Relaxed point defects in CdSrCa2S4 (Cmmm)

Each is one defect in a periodic cell, named by the atoms that it adds and removes. Nearby atoms may have rearranged, and its site needn't be the most stable one. Unless it was free, the lattice is the bulk crystal's, which may come from another functional.

Na in place of one Ca atom (Ca11Cd6NaS24Sr6, charge -1), relaxed in r2SCAN:
48
Lattice="-4.023 5.7476 8.1093 -4.023 -5.7476 8.1093 8.0461 0 8.1093" pbc="T T T"
S 1.854 -0.043 2.023
Cd 0.026 0.045 4.036
Ca -2.008 -2.88 6.103
S -1.887 -0.007 6.084
S 1.887 0.012 6.085
Ca -2.009 2.872 6.09
Cd -4.004 -5.701 8.126
S 0.034 -2.783 8.073
Cd -0.026 -0.053 8.13
Sr -3.999 -0.036 8.134
Sr 4.022 0.002 8.102
S 0.008 2.82 8.108
Na -2.012 -2.876 10.138
Ca 1.977 -2.854 10.134
S -1.857 0.046 10.14
S 1.9 0.014 10.137
S 6.145 -0.008 10.139
Ca -2.009 2.877 10.138
Ca 2.003 2.885 10.136
Sr -0.031 -5.71 12.139
Sr -3.995 -0.032 12.148
Cd -0.021 -0.042 12.145
S -4.059 -2.962 12.201
S 4.027 -2.946 12.154
S 0.031 -2.781 12.2
Sr 4.016 0.001 12.177
S 0.008 2.82 12.173
S -4.033 2.932 12.165
S 4.019 2.947 12.159
Ca -2.019 -2.866 14.172
Ca 2.012 -2.868 14.193
S -6.159 -0.003 14.179
S -1.887 0.007 14.206
S 1.889 0.012 14.204
Ca -2.013 2.88 14.185
Ca 2.012 2.875 14.192
S 3.993 -2.965 16.186
S -0.006 -2.797 16.231
Sr -4.055 0.035 16.235
Cd 0.006 0.001 16.215
S 0.004 2.804 16.225
S 4.015 2.933 16.214
S -1.885 0.015 18.245
Ca 2.016 2.867 18.248
Ca 2.047 -2.886 18.25
S 1.885 -0.008 18.25
Cd -0.005 0.002 20.28
S -1.893 -0.006 22.289

Na in place of one Ca atom (Ca11Cd6NaS24Sr6, charge +1), relaxed in r2SCAN:
48
Lattice="-4.023 5.7476 8.1093 -4.023 -5.7476 8.1093 8.0461 0 8.1093" pbc="T T T"
Cd -0.205 0.056 4.248
S 1.842 -0.08 6.073
Ca -2.071 2.874 6.112
Ca -2.11 -2.97 6.154
S -1.899 -0.094 6.204
Sr 4.057 -0.018 8.098
S 0.002 2.749 8.118
Cd -0.028 0.171 8.165
S -4.014 3.035 8.165
S -0.545 -3.427 8.616
S -1.659 -4.964 9.629
S 1.866 -0.086 10.072
S -1.868 0.103 10.126
Ca -2.005 2.82 10.126
Ca 1.981 -2.953 10.191
S 6.256 -0.013 10.164
Ca 2.056 2.839 10.151
Na -2.231 -2.521 10.44
Sr 0.006 -5.662 12.085
Cd 0.058 -0.074 12.093
Sr -4.034 -0.001 12.141
S 0.024 2.893 12.09
S 4.027 -2.963 12.165
S 0.039 -2.777 12.223
Sr 4.026 -0.034 12.165
S 4.016 2.894 12.176
S -3.995 3 12.197
S -4.107 -2.987 12.282
S -1.763 0.01 14.038
Ca -1.973 -2.947 14.137
Ca -1.875 2.837 14.052
Ca 1.983 -2.847 14.201
S -6.146 -0.039 14.161
S 1.903 0.049 14.179
Ca 2.02 2.895 14.187
Sr -3.712 -0.249 16.002
Cd 3.992 -5.601 16.092
S 3.911 -2.912 16.2
S -0.031 -2.822 16.224
Cd 0.076 -0.02 16.203
S -0.064 2.788 16.211
Sr 3.987 0 16.257
S -1.818 -0.049 18.224
Ca 2.018 -2.888 18.262
S 1.881 -0.003 18.259
Ca 2.002 2.869 18.263
Cd 0.015 -0.038 20.264
S -1.908 -0.003 22.254
